Relaxed structures from a DFT study of N at the coincidence interface of Ru(0001) with TiN(001)

They can include metastable forms and reference structures, such as a clean host or a free molecule. Learned potentials proposed many of the starting structures, and made any amorphous part.

A periodic cell (N45Ru95Ti44), relaxed in r2SCAN with the first 38 atoms held:
184
Lattice="-2.7043 9.368 0 -10.8172 0 0 -0.429 -0.5017 21.4518" pbc="T T T"
Ti -2.168 0.465 18.149
N -4.201 0.799 18.135
Ti -6.295 1.341 18.107
N -8.354 1.766 18.148
Ti -3.885 2.95 18.144
N -5.932 3.42 18.097
Ti -7.97 3.885 18.119
Ti -5.561 5.494 18.135
N -7.658 6.037 18.132
Ti -9.691 6.379 18.146
N -5.207 7.596 18.126
Ti -7.274 8.098 18.121
N -9.36 8.602 18.129
N -10.891 -0.011 18.208
Ti -10.409 2.086 18.245
N -1.807 2.53 18.185
N -10.05 4.297 18.181
Ti -12.274 4.745 18.24
N -3.506 5.061 18.154
N -11.797 6.827 18.204
Ti -3.165 7.312 18.187
Ti -11.395 8.887 18.195
Ru -6.598 -0.209 20.249
Ru -7.976 2.171 20.239
Ru -5.228 7.061 20.241
Ru -3.906 0.036 20.282
Ru -2.406 2.287 20.295
Ru -9.383 4.516 20.277
Ru -3.836 4.66 20.254
Ru -7.951 6.779 20.281
Ru -1.024 -0.087 20.388
Ru -5.298 2.245 20.419
Ru -6.622 4.506 20.42
Ru -10.725 6.883 20.445
Ru -9.309 -0.116 20.604
Ru -13.286 6.917 20.571
Ru -10.657 2.24 20.667
Ru -11.979 4.565 20.661
Ru -4.784 1.175 0.99
Ru -2.073 1.175 1.03
Ru -3.429 3.527 1.039
Ru -7.489 5.833 1.017
Ru -4.784 5.888 1.015
Ru -8.825 8.175 1.003
Ru -6.142 8.229 0.957
Ru -7.457 1.166 1.074
Ru -8.812 3.529 1.121
Ru -6.143 3.498 1.054
Ru -3.449 8.203 1.064
Ru -10.202 1.184 1.211
Ru -11.574 3.514 1.208
Ru -10.167 5.872 1.153
Ru -2.11 5.859 1.155
Ru -11.541 8.216 1.188
Ru -6.114 0.39 3.191
Ru -3.424 0.392 3.173
Ru -0.74 0.384 3.233
Ru -7.472 2.732 3.195
Ru -4.768 2.737 3.192
Ru -2.099 2.719 3.216
Ru -8.825 5.076 3.215
Ru -6.115 5.08 3.182
Ru -3.443 5.071 3.211
Ru -10.175 7.426 3.227
Ru -7.467 7.424 3.164
Ru -4.787 7.422 3.174
Ru -8.82 0.406 3.262
Ru -10.174 2.75 3.276
Ru -11.537 5.091 3.265
Ru -12.903 7.423 3.258
Ru -4.744 1.187 5.312
Ru -6.112 3.514 5.319
Ru -7.47 5.85 5.298
Ru -4.748 5.876 5.343
Ru -8.826 8.193 5.305
Ru -6.097 8.212 5.314
Ru -10.184 1.171 5.39
Ru -7.476 1.189 5.361
Ru -2.045 1.175 5.373
Ru -11.537 3.516 5.377
Ru -8.812 3.507 5.386
Ru -3.401 3.519 5.381
Ru -10.177 5.875 5.382
Ru -2.072 5.869 5.386
Ru -11.537 8.209 5.388
Ru -3.412 8.203 5.384
Ru -7.448 7.415 7.343
Ru -6.113 0.364 7.368
Ru -6.072 5.068 7.375
Ru -3.367 0.382 7.464
Ru -2.049 2.71 7.53
Ru -10.152 2.756 7.535
Ru -7.421 2.758 7.499
Ru -4.778 2.794 7.491
Ru -11.505 5.094 7.501
Ru -8.835 5.067 7.456
Ru -3.419 5.067 7.533
Ru -10.197 7.441 7.508
Ru -4.767 7.421 7.523
Ru -8.818 0.423 7.559
Ru -0.688 0.361 7.582
Ru -12.866 7.425 7.572
N -6.03 2.731 9.23
Ru -7.425 5.854 9.342
Ru -4.745 1.148 9.404
Ru -8.753 8.184 9.429
Ru -7.347 1.201 9.634
Ru -11.446 3.574 9.557
Ru -1.979 5.827 9.577
Ru -6.219 8.173 9.583
Ru -10.116 1.296 9.693
Ru -3.331 3.468 9.733
Ru -8.801 3.617 9.724
Ru -4.867 5.778 9.667
Ru -3.39 8.006 9.749
Ru -2.048 1.019 9.753
Ru -10.122 5.943 9.778
Ru -11.512 8.314 9.757
Ti -5.962 3.383 11.094
Ti -4.17 0.819 11.801
N -6.374 1.296 11.779
N -3.88 3.055 11.784
N -8.052 3.812 11.775
N -5.533 5.54 11.753
Ti -7.729 5.991 11.764
Ti -5.166 7.641 11.841
N -7.265 8.121 11.781
Ti -9.465 8.555 11.796
Ti -10.882 0.02 11.867
N -2.125 0.513 11.863
Ti -8.456 1.75 11.868
N -10.487 2.085 11.866
Ti -1.744 2.617 11.85
Ti -10.185 4.239 11.886
N -12.224 4.702 11.928
Ti -3.467 5.12 11.855
N -9.793 6.346 11.86
Ti -11.858 6.766 11.905
N -3.136 7.305 11.861
N -11.495 8.866 11.871
Ti -2.138 0.476 13.947
N -4.235 0.871 13.895
Ti -6.311 1.346 13.882
N -8.403 1.712 13.941
Ti -3.897 3 13.891
N -5.95 3.42 13.941
Ti -7.995 3.852 13.905
N -3.494 5.122 13.945
Ti -5.587 5.478 13.881
N -7.66 5.966 13.889
Ti -9.752 6.373 13.948
N -5.212 7.671 13.925
Ti -7.299 8.093 13.902
N -9.382 8.528 13.909
N -10.862 0.011 13.964
Ti -10.492 2.115 13.981
N -1.772 2.573 13.958
N -10.119 4.256 13.97
Ti -12.23 4.689 13.992
N -11.849 6.814 13.972
Ti -3.129 7.281 13.971
Ti -11.476 8.919 13.961
Ti -4.221 0.836 16.005
N -6.305 1.297 16.017
Ti -8.392 1.725 16.044
N -3.855 2.981 16.034
Ti -5.932 3.415 16.033
N -8.022 3.851 16.027
N -5.572 5.537 16.021
Ti -7.651 5.999 16.003
Ti -5.201 7.643 16.029
N -7.292 8.101 16.023
Ti -9.375 8.56 16.027
Ti -10.855 0.026 16.073
N -2.129 0.431 16.055
N -10.488 2.141 16.102
Ti -1.757 2.584 16.083
Ti -10.123 4.245 16.084
N -12.202 4.689 16.112
Ti -3.491 5.106 16.05
N -9.746 6.401 16.054
Ti -11.837 6.809 16.073
N -3.109 7.245 16.082
N -11.472 8.955 16.08

A periodic cell (N45Ru95Ti44), relaxed in r2SCAN with the first 38 atoms held:
184
Lattice="-2.7043 9.368 0 -10.8172 0 0 -0.429 -0.5017 21.4518" pbc="T T T"
Ti -2.168 0.465 18.149
N -4.201 0.799 18.135
Ti -6.295 1.341 18.107
N -8.354 1.766 18.148
Ti -3.885 2.95 18.144
N -5.932 3.42 18.097
Ti -7.97 3.885 18.119
Ti -5.561 5.494 18.135
N -7.658 6.037 18.132
Ti -9.691 6.379 18.146
N -5.207 7.596 18.126
Ti -7.274 8.098 18.121
N -9.36 8.602 18.129
N -10.891 -0.011 18.208
Ti -10.409 2.086 18.245
N -1.807 2.53 18.185
N -10.05 4.297 18.181
Ti -12.274 4.745 18.24
N -3.506 5.061 18.154
N -11.797 6.827 18.204
Ti -3.165 7.312 18.187
Ti -11.395 8.887 18.195
Ru -6.598 -0.209 20.249
Ru -7.976 2.171 20.239
Ru -5.228 7.061 20.241
Ru -3.906 0.036 20.282
Ru -2.406 2.287 20.295
Ru -9.383 4.516 20.277
Ru -3.836 4.66 20.254
Ru -7.951 6.779 20.281
Ru -1.024 -0.087 20.388
Ru -5.298 2.245 20.419
Ru -6.622 4.506 20.42
Ru -10.725 6.883 20.445
Ru -9.309 -0.116 20.604
Ru -13.286 6.917 20.571
Ru -10.657 2.24 20.667
Ru -11.979 4.565 20.661
Ru -4.798 1.176 0.992
Ru -2.085 1.176 1.03
Ru -6.158 3.501 1.044
Ru -3.444 3.53 1.044
Ru -7.503 5.835 1.027
Ru -4.799 5.892 1.014
Ru -8.837 8.175 1.003
Ru -6.154 8.232 0.957
Ru -7.471 1.173 1.071
Ru -8.827 3.535 1.125
Ru -3.465 8.205 1.061
Ru -10.219 1.186 1.207
Ru -11.589 3.517 1.207
Ru -10.18 5.879 1.155
Ru -2.122 5.863 1.153
Ru -11.554 8.216 1.192
Ru -6.139 0.392 3.17
Ru -3.446 0.395 3.177
Ru -0.768 0.392 3.237
Ru -7.499 2.739 3.202
Ru -4.794 2.74 3.185
Ru -2.122 2.724 3.217
Ru -8.847 5.088 3.212
Ru -6.142 5.091 3.186
Ru -3.471 5.078 3.195
Ru -10.204 7.431 3.242
Ru -7.489 7.428 3.171
Ru -4.815 7.432 3.194
Ru -8.854 0.415 3.256
Ru -10.203 2.757 3.272
Ru -11.563 5.099 3.266
Ru -12.934 7.436 3.259
Ru -7.516 1.188 5.339
Ru -4.789 1.187 5.297
Ru -6.154 3.53 5.309
Ru -7.505 5.863 5.322
Ru -4.79 5.884 5.348
Ru -8.849 8.204 5.311
Ru -6.144 8.222 5.347
Ru -10.228 1.196 5.396
Ru -2.091 1.186 5.385
Ru -11.58 3.53 5.376
Ru -8.873 3.548 5.378
Ru -3.433 3.539 5.363
Ru -10.208 5.873 5.387
Ru -2.113 5.883 5.369
Ru -11.583 8.23 5.386
Ru -3.459 8.221 5.394
Ru -6.162 0.408 7.357
Ru -7.531 2.75 7.413
Ru -4.77 2.749 7.407
Ru -6.144 5.123 7.397
Ru -7.471 7.388 7.41
Ru -3.448 0.413 7.501
Ru -8.887 0.454 7.545
Ru -2.098 2.728 7.549
Ru -11.578 5.121 7.509
Ru -3.463 5.082 7.5
Ru -8.82 5.152 7.545
Ru -4.826 7.428 7.548
Ru -10.265 7.459 7.465
Ru -0.748 0.402 7.591
Ru -10.217 2.805 7.552
Ru -12.926 7.456 7.551
Ru -6.158 3.541 9.349
N -8.258 6.274 9.254
Ru -4.891 1.209 9.438
Ru -8.844 8.237 9.396
Ru -7.431 1.234 9.545
Ru -11.528 3.642 9.601
Ru -2.097 5.878 9.557
Ru -6.25 8.23 9.632
Ru -10.197 1.367 9.74
Ru -8.77 3.545 9.698
Ru -4.93 5.818 9.702
Ru -10.232 5.949 9.733
Ru -3.44 8.093 9.705
Ru -2.114 1.043 9.758
Ru -3.482 3.452 9.763
Ru -11.574 8.338 9.753
Ti -7.635 5.946 11.097
N -7.219 8.075 11.726
Ti -4.141 0.811 11.802
N -6.321 1.272 11.783
Ti -8.427 1.718 11.847
N -3.8 3.033 11.845
Ti -5.859 3.394 11.773
N -8.053 3.849 11.766
N -5.543 5.564 11.773
N -9.731 6.334 11.821
Ti -9.433 8.542 11.807
Ti -10.849 -0.006 11.882
N -2.101 0.507 11.872
N -10.459 2.064 11.864
Ti -1.74 2.606 11.867
Ti -10.125 4.26 11.889
N -12.175 4.668 11.912
Ti -3.416 5.142 11.853
Ti -11.849 6.756 11.878
N -3.114 7.292 11.86
Ti -5.154 7.609 11.855
N -11.467 8.868 11.865
N -4.211 0.849 13.899
Ti -6.295 1.288 13.902
N -8.38 1.708 13.933
Ti -3.828 2.997 13.932
N -5.931 3.412 13.883
Ti -8.001 3.892 13.889
N -3.467 5.121 13.949
Ti -5.59 5.532 13.903
Ti -9.691 6.373 13.919
N -5.194 7.666 13.933
Ti -7.287 8.033 13.877
N -9.358 8.508 13.902
N -10.841 0 13.966
Ti -2.123 0.453 13.95
Ti -10.467 2.105 13.972
N -1.739 2.562 13.969
N -10.096 4.255 13.961
Ti -12.186 4.694 13.991
N -7.642 5.963 13.952
N -11.818 6.804 13.959
Ti -3.106 7.262 13.974
Ti -11.459 8.897 13.96
Ti -4.208 0.826 16.009
N -6.295 1.289 16.022
Ti -8.383 1.72 16.04
N -3.84 2.976 16.041
Ti -5.93 3.415 15.996
N -8.014 3.852 16.024
N -5.564 5.537 16.027
Ti -7.642 5.991 16.042
N -9.732 6.398 16.05
Ti -5.194 7.641 16.032
N -7.281 8.092 16.016
Ti -9.364 8.55 16.018
Ti -10.841 0.016 16.072
N -2.118 0.428 16.057
N -10.475 2.137 16.098
Ti -1.742 2.582 16.089
Ti -10.103 4.249 16.079
N -12.189 4.686 16.11
Ti -3.475 5.108 16.053
Ti -11.823 6.803 16.069
N -3.097 7.24 16.084
N -11.46 8.952 16.078

A periodic cell (N45Ru96Ti44), relaxed in r2SCAN with the first 38 atoms held:
185
Lattice="-2.7043 9.368 0 -10.8172 0 0 -0.429 -0.5017 21.4518" pbc="T T T"
Ti -2.168 0.465 18.149
N -4.201 0.799 18.135
Ti -6.295 1.341 18.107
N -8.354 1.766 18.148
Ti -3.885 2.95 18.144
N -5.932 3.42 18.097
Ti -7.97 3.885 18.119
Ti -5.561 5.494 18.135
N -7.658 6.037 18.132
Ti -9.691 6.379 18.146
N -5.207 7.596 18.126
Ti -7.274 8.098 18.121
N -9.36 8.602 18.129
N -10.891 -0.011 18.208
Ti -10.409 2.086 18.245
N -1.807 2.53 18.185
N -10.05 4.297 18.181
Ti -12.274 4.745 18.24
N -3.506 5.061 18.154
N -11.797 6.827 18.204
Ti -3.165 7.312 18.187
Ti -11.395 8.887 18.195
Ru -6.598 -0.209 20.249
Ru -7.976 2.171 20.239
Ru -5.228 7.061 20.241
Ru -3.906 0.036 20.282
Ru -2.406 2.287 20.295
Ru -9.383 4.516 20.277
Ru -3.836 4.66 20.254
Ru -7.951 6.779 20.281
Ru -1.024 -0.087 20.388
Ru -5.298 2.245 20.419
Ru -6.622 4.506 20.42
Ru -10.725 6.883 20.445
Ru -9.309 -0.116 20.604
Ru -13.286 6.917 20.571
Ru -10.657 2.24 20.667
Ru -11.979 4.565 20.661
Ru -6.156 8.216 0.94
Ru -4.8 1.16 0.971
Ru -2.089 1.163 1.011
Ru -6.162 3.488 1.033
Ru -3.446 3.516 1.024
Ru -7.507 5.821 0.999
Ru -4.799 5.877 0.998
Ru -8.841 8.161 0.987
Ru -3.469 8.19 1.045
Ru -7.469 1.153 1.057
Ru -8.826 3.521 1.107
Ru -2.132 5.848 1.134
Ru -10.18 5.861 1.136
Ru -10.228 1.168 1.188
Ru -11.601 3.5 1.182
Ru -11.561 8.198 1.171
Ru -6.139 0.36 3.147
Ru -3.45 0.365 3.144
Ru -7.492 7.405 3.137
Ru -8.86 0.379 3.222
Ru -0.78 0.358 3.206
Ru -10.218 2.728 3.234
Ru -7.498 2.708 3.154
Ru -4.796 2.711 3.156
Ru -2.13 2.696 3.19
Ru -3.476 5.049 3.172
Ru -11.573 5.07 3.228
Ru -8.854 5.062 3.18
Ru -6.14 5.062 3.155
Ru -12.94 7.401 3.233
Ru -10.209 7.406 3.194
Ru -4.818 7.401 3.155
Ru -4.786 1.143 5.244
Ru -7.504 5.826 5.244
Ru -10.248 1.14 5.319
Ru -7.516 1.129 5.279
Ru -2.099 1.144 5.349
Ru -11.596 3.49 5.342
Ru -8.877 3.494 5.293
Ru -6.145 3.486 5.259
Ru -3.439 3.501 5.34
Ru -10.231 5.836 5.336
Ru -2.122 5.834 5.348
Ru -4.783 5.851 5.33
Ru -11.592 8.166 5.349
Ru -8.864 8.155 5.273
Ru -6.138 8.182 5.298
Ru -3.465 8.171 5.355
Ru -6.148 0.337 7.313
Ru -7.525 2.692 7.298
Ru -6.134 5.051 7.334
Ru -7.503 7.369 7.323
Ru -8.922 0.355 7.438
Ru -10.236 2.708 7.442
Ru -4.777 2.686 7.37
Ru -8.889 5.039 7.377
Ru -10.257 7.389 7.438
Ru -3.437 0.347 7.456
Ru -0.775 0.319 7.547
Ru -2.121 2.672 7.514
Ru -3.468 5.027 7.505
Ru -11.564 5.066 7.479
Ru -4.82 7.385 7.528
Ru -12.935 7.364 7.558
Ru -6.106 3.509 9.328
Ru -7.509 5.815 9.326
Ru -7.495 0.992 9.363
Ru -4.847 1.103 9.385
Ru -8.851 8.163 9.382
Ru -11.524 3.502 9.52
Ru -8.952 3.534 9.458
Ru -10.228 1.194 9.586
Ru -2.029 5.774 9.589
Ru -6.317 8.145 9.617
Ru -3.531 3.381 9.749
Ru -4.944 5.77 9.706
Ru -3.41 8.016 9.735
Ru -11.582 8.244 9.723
Ru -2.105 1.012 9.761
Ru -10.137 5.836 9.761
N -7.448 2.636 10.338
Ti -4.143 0.863 11.811
Ti -8.378 1.787 11.842
N -5.507 5.6 11.838
Ti -7.717 6.03 11.766
N -7.22 8.161 11.826
Ti -9.411 8.675 11.79
Ti -10.816 0.049 11.869
N -2.091 0.54 11.879
N -10.437 2.117 11.902
Ti -1.711 2.637 11.852
N -3.816 3.065 11.863
Ti -5.99 3.383 11.868
Ti -10.103 4.229 11.894
N -12.199 4.725 11.921
Ti -3.446 5.147 11.853
N -9.769 6.366 11.853
Ti -11.811 6.774 11.893
N -3.107 7.34 11.863
Ti -5.14 7.672 11.851
N -11.454 8.917 11.875
N -6.215 1.273 12.034
N -8.039 4.025 12.12
N -4.181 0.884 13.944
Ti -3.821 3.008 13.943
N -5.915 3.444 13.947
Ti -5.554 5.566 13.931
N -5.18 7.701 13.943
Ti -7.272 8.127 13.931
N -9.358 8.534 13.937
N -10.827 0.029 13.967
Ti -2.104 0.48 13.957
Ti -6.28 1.293 13.988
N -8.381 1.724 13.978
Ti -10.469 2.125 13.995
N -1.735 2.589 13.971
Ti -8.035 3.871 14.008
N -10.113 4.283 14.002
Ti -12.197 4.717 13.993
N -3.465 5.146 13.957
N -7.64 6.024 13.955
Ti -9.728 6.418 13.957
N -11.823 6.836 13.969
Ti -3.092 7.298 13.969
Ti -11.447 8.936 13.968
Ti -4.192 0.839 16.044
Ti -5.914 3.436 16.029
N -5.558 5.554 16.045
Ti -7.641 6.027 16.045
Ti -5.18 7.656 16.047
N -7.276 8.113 16.041
Ti -10.839 0.03 16.083
N -2.111 0.441 16.064
N -6.291 1.301 16.071
Ti -8.396 1.713 16.087
N -10.479 2.149 16.119
Ti -1.74 2.594 16.1
N -3.834 2.991 16.055
N -8.017 3.868 16.088
Ti -10.122 4.255 16.111
N -12.192 4.7 16.117
Ti -3.47 5.124 16.066
N -9.738 6.412 16.066
Ti -11.826 6.822 16.078
N -3.093 7.254 16.087
Ti -9.367 8.562 16.055
N -11.462 8.962 16.093

A periodic cell (N45Ru95Ti44), relaxed in r2SCAN with the first 38 atoms held:
184
Lattice="-2.7043 9.368 0 -10.8172 0 0 -0.429 -0.5017 21.4518" pbc="T T T"
Ti -2.168 0.465 18.149
N -4.201 0.799 18.135
Ti -6.295 1.341 18.107
N -8.354 1.766 18.148
Ti -3.885 2.95 18.144
N -5.932 3.42 18.097
Ti -7.97 3.885 18.119
Ti -5.561 5.494 18.135
N -7.658 6.037 18.132
Ti -9.691 6.379 18.146
N -5.207 7.596 18.126
Ti -7.274 8.098 18.121
N -9.36 8.602 18.129
N -10.891 -0.011 18.208
Ti -10.409 2.086 18.245
N -1.807 2.53 18.185
N -10.05 4.297 18.181
Ti -12.274 4.745 18.24
N -3.506 5.061 18.154
N -11.797 6.827 18.204
Ti -3.165 7.312 18.187
Ti -11.395 8.887 18.195
Ru -6.598 -0.209 20.249
Ru -7.976 2.171 20.239
Ru -5.228 7.061 20.241
Ru -3.906 0.036 20.282
Ru -2.406 2.287 20.295
Ru -9.383 4.516 20.277
Ru -3.836 4.66 20.254
Ru -7.951 6.779 20.281
Ru -1.024 -0.087 20.388
Ru -5.298 2.245 20.419
Ru -6.622 4.506 20.42
Ru -10.725 6.883 20.445
Ru -9.309 -0.116 20.604
Ru -13.286 6.917 20.571
Ru -10.657 2.24 20.667
Ru -11.979 4.565 20.661
Ru -4.805 1.18 0.991
Ru -2.096 1.183 1.029
Ru -6.17 3.506 1.044
Ru -3.455 3.536 1.044
Ru -7.511 5.839 1.014
Ru -4.809 5.897 1.017
Ru -8.85 8.182 1.015
Ru -6.165 8.237 0.959
Ru -7.479 1.176 1.073
Ru -8.84 3.543 1.127
Ru -3.473 8.213 1.059
Ru -10.228 1.188 1.209
Ru -11.602 3.52 1.203
Ru -10.19 5.886 1.152
Ru -2.133 5.868 1.153
Ru -11.569 8.225 1.194
Ru -6.152 0.402 3.176
Ru -3.469 0.413 3.19
Ru -0.79 0.408 3.244
Ru -7.517 2.745 3.193
Ru -4.813 2.747 3.189
Ru -2.143 2.736 3.22
Ru -8.868 5.1 3.212
Ru -6.159 5.101 3.186
Ru -3.49 5.088 3.197
Ru -10.218 7.446 3.227
Ru -7.509 7.443 3.173
Ru -4.834 7.443 3.171
Ru -8.878 0.42 3.276
Ru -10.23 2.767 3.267
Ru -11.582 5.109 3.265
Ru -12.952 7.446 3.259
Ru -7.53 1.196 5.336
Ru -4.821 1.198 5.33
Ru -6.174 3.54 5.296
Ru -7.541 5.887 5.3
Ru -4.808 5.911 5.346
Ru -8.888 8.22 5.33
Ru -6.17 8.239 5.333
Ru -10.267 1.214 5.389
Ru -2.129 1.203 5.401
Ru -11.608 3.55 5.385
Ru -8.905 3.556 5.356
Ru -3.462 3.552 5.369
Ru -10.253 5.911 5.378
Ru -2.139 5.893 5.369
Ru -11.598 8.232 5.399
Ru -3.493 8.242 5.379
Ru -6.172 0.384 7.411
Ru -7.576 2.775 7.372
Ru -4.817 2.773 7.433
Ru -8.93 5.114 7.438
Ru -6.152 5.12 7.357
Ru -7.538 7.469 7.388
Ru -8.95 0.475 7.503
Ru -3.488 5.106 7.517
Ru -11.6 5.162 7.526
Ru -12.98 7.473 7.535
Ru -4.861 7.457 7.514
Ru -3.505 0.419 7.551
Ru -0.802 0.419 7.603
Ru -10.266 2.822 7.551
Ru -2.139 2.754 7.558
Ru -10.22 7.529 7.58
Ru -6.24 3.573 9.344
Ru -7.516 5.876 9.334
N -9.707 8.648 9.279
Ru -7.516 1.27 9.487
Ru -4.919 1.262 9.524
Ru -11.567 3.692 9.632
Ru -2.09 5.945 9.571
Ru -10.28 1.376 9.745
Ru -3.541 3.468 9.733
Ru -8.808 3.637 9.704
Ru -4.942 5.843 9.736
Ru -10.203 5.917 9.731
Ru -3.521 8.133 9.675
Ru -6.467 8.211 9.695
Ru -11.682 8.343 9.74
Ru -2.168 1.058 9.768
Ti -9.303 8.523 11.191
N -6.251 1.228 11.714
Ti -5.81 3.371 11.75
Ti -4.131 0.772 11.843
Ti -8.4 1.683 11.828
N -3.776 3.044 11.846
N -8.05 3.789 11.807
N -5.481 5.557 11.819
Ti -7.653 5.985 11.773
N -9.722 6.374 11.797
Ti -5.122 7.638 11.844
N -7.241 8.087 11.761
N -11.387 8.852 11.843
Ti -10.838 -0.024 11.875
N -2.084 0.485 11.876
N -10.438 2.046 11.864
Ti -1.733 2.583 11.866
Ti -10.122 4.218 11.882
N -12.152 4.654 11.88
Ti -3.395 5.155 11.861
Ti -11.783 6.774 11.895
N -3.076 7.282 11.86
N -4.193 0.848 13.916
Ti -6.283 1.229 13.889
N -8.356 1.683 13.921
Ti -3.821 2.988 13.937
N -5.915 3.393 13.878
Ti -7.988 3.832 13.893
Ti -5.539 5.524 13.908
N -7.628 5.951 13.893
Ti -9.704 6.413 13.927
N -5.174 7.666 13.935
Ti -7.294 8.08 13.919
Ti -11.393 8.894 13.936
N -10.814 -0.01 13.959
Ti -2.105 0.442 13.957
Ti -10.454 2.081 13.967
N -1.723 2.552 13.966
N -10.082 4.248 13.961
Ti -12.166 4.676 13.979
N -3.442 5.116 13.953
N -11.8 6.803 13.96
Ti -3.076 7.271 13.974
N -9.341 8.505 13.967
Ti -4.2 0.823 16.011
N -6.287 1.28 16.016
Ti -8.373 1.71 16.038
N -3.833 2.975 16.042
Ti -5.917 3.409 16.001
N -8.006 3.841 16.024
N -5.552 5.531 16.029
Ti -7.643 5.993 16.004
Ti -5.182 7.635 16.035
N -7.275 8.092 16.028
Ti -10.829 0.012 16.069
N -2.107 0.423 16.06
N -10.466 2.132 16.096
Ti -1.734 2.578 16.086
Ti -10.098 4.237 16.077
N -12.179 4.682 16.103
Ti -3.463 5.109 16.056
N -9.727 6.397 16.051
Ti -11.807 6.803 16.062
N -3.086 7.236 16.085
Ti -9.361 8.546 16.058
N -11.449 8.947 16.075

A periodic cell (N45Ru96Ti44), relaxed in r2SCAN with the first 38 atoms held:
185
Lattice="-2.7043 9.368 0 -10.8172 0 0 -0.429 -0.5017 21.4518" pbc="T T T"
Ti -2.168 0.465 18.149
N -4.201 0.799 18.135
Ti -6.295 1.341 18.107
N -8.354 1.766 18.148
Ti -3.885 2.95 18.144
N -5.932 3.42 18.097
Ti -7.97 3.885 18.119
Ti -5.561 5.494 18.135
N -7.658 6.037 18.132
Ti -9.691 6.379 18.146
N -5.207 7.596 18.126
Ti -7.274 8.098 18.121
N -9.36 8.602 18.129
N -10.891 -0.011 18.208
Ti -10.409 2.086 18.245
N -1.807 2.53 18.185
N -10.05 4.297 18.181
Ti -12.274 4.745 18.24
N -3.506 5.061 18.154
N -11.797 6.827 18.204
Ti -3.165 7.312 18.187
Ti -11.395 8.887 18.195
Ru -6.598 -0.209 20.249
Ru -7.976 2.171 20.239
Ru -5.228 7.061 20.241
Ru -3.906 0.036 20.282
Ru -2.406 2.287 20.295
Ru -9.383 4.516 20.277
Ru -3.836 4.66 20.254
Ru -7.951 6.779 20.281
Ru -1.024 -0.087 20.388
Ru -5.298 2.245 20.419
Ru -6.622 4.506 20.42
Ru -10.725 6.883 20.445
Ru -9.309 -0.116 20.604
Ru -13.286 6.917 20.571
Ru -10.657 2.24 20.667
Ru -11.979 4.565 20.661
Ru -6.168 8.218 0.944
Ru -4.813 1.162 0.972
Ru -2.103 1.162 1.009
Ru -6.176 3.487 1.021
Ru -3.462 3.518 1.027
Ru -7.518 5.823 1.005
Ru -4.814 5.879 0.997
Ru -8.85 8.165 0.985
Ru -3.484 8.195 1.042
Ru -7.481 1.159 1.052
Ru -8.835 3.52 1.107
Ru -2.149 5.848 1.127
Ru -10.194 5.868 1.133
Ru -10.245 1.167 1.182
Ru -11.617 3.499 1.179
Ru -11.573 8.202 1.17
Ru -6.162 0.371 3.142
Ru -7.514 7.407 3.137
Ru -8.887 0.39 3.216
Ru -3.478 0.372 3.153
Ru -0.802 0.364 3.209
Ru -10.241 2.725 3.223
Ru -7.522 2.708 3.164
Ru -4.822 2.711 3.155
Ru -2.162 2.697 3.183
Ru -11.607 5.074 3.222
Ru -8.872 5.065 3.165
Ru -6.165 5.065 3.157
Ru -3.504 5.056 3.171
Ru -12.968 7.409 3.214
Ru -10.233 7.414 3.191
Ru -4.845 7.406 3.151
Ru -6.18 3.494 5.248
Ru -8.891 8.17 5.247
Ru -10.285 1.138 5.343
Ru -7.554 1.138 5.289
Ru -2.143 1.145 5.349
Ru -4.825 1.154 5.28
Ru -11.643 3.485 5.297
Ru -8.906 3.485 5.284
Ru -3.484 3.502 5.334
Ru -10.273 5.849 5.287
Ru -7.535 5.837 5.258
Ru -2.169 5.848 5.339
Ru -4.834 5.859 5.328
Ru -11.635 8.185 5.339
Ru -6.176 8.191 5.312
Ru -3.51 8.181 5.358
Ru -6.214 0.35 7.317
Ru -7.566 2.692 7.322
Ru -8.932 5.054 7.298
Ru -7.547 7.393 7.331
Ru -10.298 2.714 7.406
Ru -4.829 2.705 7.396
Ru -11.635 5.05 7.416
Ru -6.181 5.047 7.364
Ru -10.299 7.411 7.391
Ru -8.945 0.385 7.474
Ru -3.501 0.365 7.509
Ru -2.183 2.67 7.489
Ru -3.53 5.034 7.486
Ru -12.985 7.411 7.513
Ru -4.877 7.392 7.53
Ru -0.821 0.327 7.577
Ru -6.235 3.451 9.338
Ru -7.548 5.846 9.333
Ru -8.935 8.187 9.347
Ru -8.919 3.38 9.397
Ru -10.421 5.898 9.444
Ru -4.964 1.144 9.453
Ru -7.537 1.179 9.459
Ru -11.624 3.497 9.473
Ru -2.128 5.792 9.511
Ru -10.279 1.248 9.643
Ru -5.002 5.762 9.72
Ru -3.468 8.015 9.731
Ru -11.578 8.225 9.741
Ru -6.4 8.15 9.662
Ru -2.144 1.007 9.769
Ru -3.538 3.414 9.79
N -8.944 5.055 10.359
Ti -4.123 0.836 11.825
Ti -8.362 1.824 11.838
Ti -1.674 2.649 11.846
Ti -5.837 3.452 11.794
Ti -10.045 4.293 11.816
Ti -3.37 5.17 11.847
N -7.197 8.129 11.825
Ti -9.407 8.584 11.794
Ti -10.799 0.009 11.864
N -2.073 0.541 11.875
N -6.251 1.312 11.851
N -10.411 2.114 11.88
N -3.76 3.065 11.874
N -5.472 5.585 11.852
Ti -7.714 5.975 11.891
Ti -11.751 6.754 11.898
N -3.087 7.325 11.866
Ti -5.133 7.64 11.856
N -11.441 8.89 11.861
N -12.124 4.708 11.997
N -7.872 3.791 12.091
N -9.731 6.527 12.11
Ti -2.083 0.477 13.944
N -4.172 0.882 13.922
Ti -6.263 1.321 13.937
Ti -3.784 3.007 13.939
N -5.87 3.426 13.948
Ti -5.515 5.54 13.948
N -5.163 7.692 13.946
Ti -7.255 8.122 13.938
N -10.811 0.024 13.962
N -8.354 1.712 13.962
Ti -10.439 2.123 13.976
N -1.701 2.581 13.971
Ti -7.992 3.853 14.003
N -10.071 4.27 13.995
Ti -12.161 4.71 14.011
N -3.429 5.143 13.964
N -7.612 5.991 13.959
Ti -9.725 6.399 14.027
N -11.809 6.838 13.997
Ti -3.074 7.292 13.976
N -9.337 8.563 13.96
Ti -11.429 8.942 13.967
Ti -4.183 0.837 16.029
N -6.278 1.301 16.045
Ti -5.894 3.418 16.037
Ti -7.621 6.016 16.039
Ti -5.172 7.657 16.048
N -7.265 8.111 16.044
Ti -10.83 0.029 16.08
N -2.1 0.439 16.061
Ti -8.378 1.723 16.071
N -10.466 2.145 16.113
Ti -1.723 2.589 16.105
N -3.819 2.987 16.051
N -8 3.855 16.085
Ti -10.115 4.239 16.131
N -12.177 4.693 16.133
Ti -3.456 5.123 16.072
N -5.542 5.547 16.05
N -9.728 6.415 16.109
Ti -11.821 6.818 16.099
N -3.084 7.254 16.09
Ti -9.354 8.577 16.058
N -11.452 8.962 16.09
